Relaxed structures from a DFT study of these cases:
- Ge in place of one Rh atom in the top plane of the Rh(110) surface
- Ge in place of one Rh atom 1.2 Å below the Rh(110) surface
- Ge in place of one Rh atom 4.0 Å below the Rh(110) surface
- Ge in place of one Rh atom 5.2 Å below the Rh(110) surface

They can include metastable forms, forms that only their symmetry keeps from distorting, and reference structures, such as a clean host or a free molecule. Many lattices were held, and may come from another functional. Learned potentials proposed many of the starting structures, and made any amorphous part.

A slab (1 Ge and 47 Rh atoms), relaxed in rev-vdW-DF2 with the first 12 atoms held:
48
Lattice="8.0755 0 0 -2.6918 7.6136 0 0 0 22.9" pbc="T T F"
Rh 5.832 0.634 5.5
Rh 1.346 1.903 5.5
Rh 4.935 3.172 5.5
Rh 0.449 4.441 5.5
Rh 4.038 5.71 5.5
Rh -0.449 6.979 5.5
Rh 0 0 6.846
Rh 3.589 1.269 6.846
Rh -0.897 2.538 6.846
Rh 2.692 3.807 6.846
Rh -1.794 5.076 6.846
Rh 1.794 6.345 6.846
Rh 5.83 0.633 8.138
Rh 1.348 1.905 8.138
Rh 4.933 3.169 8.135
Rh 0.454 4.441 8.138
Rh 4.033 5.71 8.138
Rh -0.447 6.982 8.135
Rh 3.589 1.269 9.532
Rh 7.175 2.541 9.539
Rh 2.694 3.809 9.54
Rh -1.795 5.076 9.501
Rh 1.792 6.343 9.54
Rh -2.689 7.611 9.539
Rh 5.835 0.635 10.817
Rh 1.343 1.903 10.817
Rh 4.93 3.171 10.822
Rh 0.445 4.441 10.815
Rh 4.041 5.711 10.815
Rh -0.444 6.981 10.822
Rh -1.795 5.076 12.147
Rh 3.589 1.269 12.17
Rh -0.897 2.539 12.192
Rh 2.702 3.807 12.178
Rh 1.784 6.345 12.178
Rh -2.692 7.613 12.192
Rh 5.836 0.641 13.569
Rh 1.342 1.897 13.569
Rh 4.935 3.181 13.57
Rh 0.441 4.452 13.559
Rh 4.046 5.699 13.559
Rh -0.449 6.97 13.57
Rh 3.589 1.269 14.776
Rh -0.901 2.56 14.802
Rh 2.672 3.798 14.769
Ge -1.794 5.076 14.753
Rh 1.815 6.354 14.769
Rh 5.387 7.591 14.802

A slab (1 Ge and 47 Rh atoms), relaxed in rev-vdW-DF2 with the first 12 atoms held:
48
Lattice="8.0755 0 0 -2.6918 7.6136 0 0 0 22.9" pbc="T T F"
Rh 5.832 0.634 5.5
Rh 1.346 1.903 5.5
Rh 4.935 3.172 5.5
Rh 0.449 4.441 5.5
Rh 4.038 5.71 5.5
Rh -0.449 6.979 5.5
Rh 0 0 6.846
Rh 3.589 1.269 6.846
Rh -0.897 2.538 6.846
Rh 2.692 3.807 6.846
Rh -1.794 5.076 6.846
Rh 1.794 6.345 6.846
Rh 5.83 0.636 8.137
Rh 1.349 1.905 8.138
Rh 4.935 3.172 8.13
Rh 0.446 4.44 8.138
Rh 4.04 5.708 8.137
Rh -0.449 6.979 8.135
Rh -0.001 0.001 9.53
Rh 3.587 1.272 9.541
Rh 7.169 2.536 9.534
Rh 2.701 3.808 9.534
Rh -1.792 5.073 9.541
Rh 1.795 6.344 9.53
Rh 5.831 0.63 10.813
Rh 1.345 1.905 10.807
Rh 0.45 4.44 10.807
Rh 4.039 5.714 10.813
Rh -0.449 6.979 10.813
Rh 4.935 3.172 10.861
Rh 0.013 0.002 12.174
Rh 3.584 1.267 12.181
Rh -0.889 2.538 12.177
Rh 2.684 3.806 12.177
Rh -1.79 5.077 12.181
Rh 1.781 6.343 12.174
Rh 5.844 0.613 13.549
Rh 4.026 5.731 13.549
Rh 1.347 1.901 13.558
Rh 0.447 4.443 13.558
Rh -0.449 6.979 13.567
Ge 4.935 3.172 13.659
Rh 3.604 1.3 14.775
Rh 7.151 2.553 14.771
Rh 2.72 3.791 14.771
Rh 6.265 5.044 14.775
Rh 1.801 6.35 14.76
Rh 5.378 7.608 14.76

A slab (1 Ge and 47 Rh atoms), relaxed in rev-vdW-DF2 with the first 12 atoms held:
48
Lattice="8.0755 0 0 -2.6918 7.6136 0 0 0 22.9" pbc="T T F"
Rh 5.832 0.634 5.5
Rh 1.346 1.903 5.5
Rh 4.935 3.172 5.5
Rh 0.449 4.441 5.5
Rh 4.038 5.71 5.5
Rh -0.449 6.979 5.5
Rh 0 0 6.846
Rh 3.589 1.269 6.846
Rh -0.897 2.538 6.846
Rh 2.692 3.807 6.846
Rh -1.794 5.076 6.846
Rh 1.794 6.345 6.846
Rh 5.832 0.636 8.143
Rh 1.346 1.904 8.138
Rh 4.935 3.172 8.133
Rh 0.449 4.441 8.138
Rh 4.038 5.709 8.143
Rh -0.449 6.979 8.137
Rh 8.073 0 9.53
Rh 3.58 1.269 9.543
Rh 7.171 2.539 9.536
Rh 2.699 3.806 9.536
Rh -1.785 5.075 9.543
Rh 1.797 6.344 9.53
Rh 5.829 0.64 10.824
Rh 1.341 1.906 10.807
Rh 4.935 3.172 10.841
Rh 0.454 4.439 10.807
Rh 4.04 5.705 10.824
Rh -0.449 6.979 10.812
Rh 3.618 1.302 12.183
Rh 7.155 2.545 12.186
Rh 2.715 3.8 12.186
Rh 6.252 5.043 12.183
Rh 1.796 6.347 12.173
Rh 5.382 7.611 12.173
Rh 1.368 1.894 13.506
Rh 0.426 4.451 13.506
Rh -0.449 6.979 13.497
Rh 5.834 0.637 13.559
Rh 4.036 5.708 13.559
Rh 0.01 0.004 14.748
Rh 1.784 6.342 14.748
Rh 3.536 1.237 14.784
Rh -0.827 2.546 14.784
Rh 2.621 3.799 14.784
Rh -1.741 5.109 14.784
Ge 4.935 3.173 14.963

A slab (1 Ge and 47 Rh atoms), relaxed in rev-vdW-DF2 with the first 12 atoms held:
48
Lattice="8.0755 0 0 -2.6918 7.6136 0 0 0 22.9" pbc="T T F"
Rh 5.832 0.634 5.5
Rh 1.346 1.903 5.5
Rh 4.935 3.172 5.5
Rh 0.449 4.441 5.5
Rh 4.038 5.71 5.5
Rh -0.449 6.979 5.5
Rh 0 0 6.846
Rh 3.589 1.269 6.846
Rh -0.897 2.538 6.846
Rh 2.692 3.807 6.846
Rh -1.794 5.076 6.846
Rh 1.794 6.345 6.846
Rh 5.835 0.631 8.144
Rh 1.355 1.905 8.134
Rh 4.935 3.172 8.125
Rh 0.44 4.439 8.133
Rh 4.035 5.713 8.143
Rh -0.448 6.979 8.135
Rh 0.004 0 9.539
Rh 3.598 1.28 9.536
Rh 7.171 2.543 9.537
Rh 2.699 3.801 9.537
Rh 6.272 5.064 9.535
Rh 1.791 6.344 9.539
Rh 5.832 0.64 10.821
Rh 1.345 1.898 10.814
Ge 4.936 3.173 10.85
Rh 0.45 4.446 10.814
Rh 4.038 5.705 10.821
Rh -0.448 6.979 10.817
Rh 0.007 0.003 12.178
Rh 3.584 1.266 12.186
Rh -0.887 2.54 12.187
Rh 2.681 3.804 12.187
Rh -1.789 5.078 12.186
Rh 1.787 6.341 12.178
Rh 4.935 3.172 13.53
Rh 5.832 0.632 13.567
Rh 1.355 1.902 13.584
Rh 0.44 4.442 13.584
Rh 4.038 5.713 13.567
Rh -0.449 6.979 13.589
Rh 3.582 1.266 14.775
Rh 7.176 2.534 14.777
Rh 2.695 3.81 14.777
Rh -1.787 5.078 14.775
Rh 1.804 6.347 14.769
Rh 5.374 7.611 14.769

A slab (1 Ge and 47 Rh atoms), relaxed in rev-vdW-DF2 with the first 12 atoms held:
48
Lattice="8.0755 0 0 -2.6918 7.6136 0 0 0 22.9" pbc="T T F"
Rh 5.832 0.634 5.5
Rh 1.346 1.903 5.5
Rh 4.935 3.172 5.5
Rh 0.449 4.441 5.5
Rh 4.038 5.71 5.5
Rh -0.449 6.979 5.5
Rh 0 0 6.846
Rh 3.589 1.269 6.846
Rh -0.897 2.538 6.846
Rh 2.692 3.807 6.846
Rh -1.794 5.076 6.846
Rh 1.794 6.345 6.846
Rh 5.834 0.636 8.14
Rh 1.344 1.901 8.135
Rh 4.943 3.173 8.135
Rh 0.44 4.441 8.135
Rh 4.04 5.713 8.135
Rh -0.45 6.978 8.14
Rh 0 0 9.539
Rh 3.587 1.277 9.533
Rh 7.177 2.534 9.542
Ge 2.692 3.807 9.512
Rh -1.793 5.08 9.542
Rh 1.796 6.337 9.533
Rh 5.833 0.634 10.813
Rh 1.354 1.915 10.81
Rh 4.926 3.176 10.816
Rh 0.458 4.438 10.816
Rh 4.029 5.699 10.81
Rh -0.449 6.98 10.813
Rh 0 0 12.189
Rh 3.592 1.269 12.177
Rh -0.888 2.541 12.185
Rh 2.692 3.807 12.202
Rh 6.272 5.073 12.185
Rh 1.792 6.345 12.177
Rh 1.338 1.901 13.543
Rh 4.046 5.713 13.543
Rh 5.832 0.635 13.566
Rh 4.937 3.173 13.576
Rh 0.447 4.441 13.576
Rh -0.448 6.978 13.566
Rh 0 0 14.777
Rh 3.585 1.271 14.766
Rh -0.898 2.539 14.77
Rh 2.692 3.807 14.785
Rh -1.794 5.075 14.77
Rh 1.799 6.343 14.766
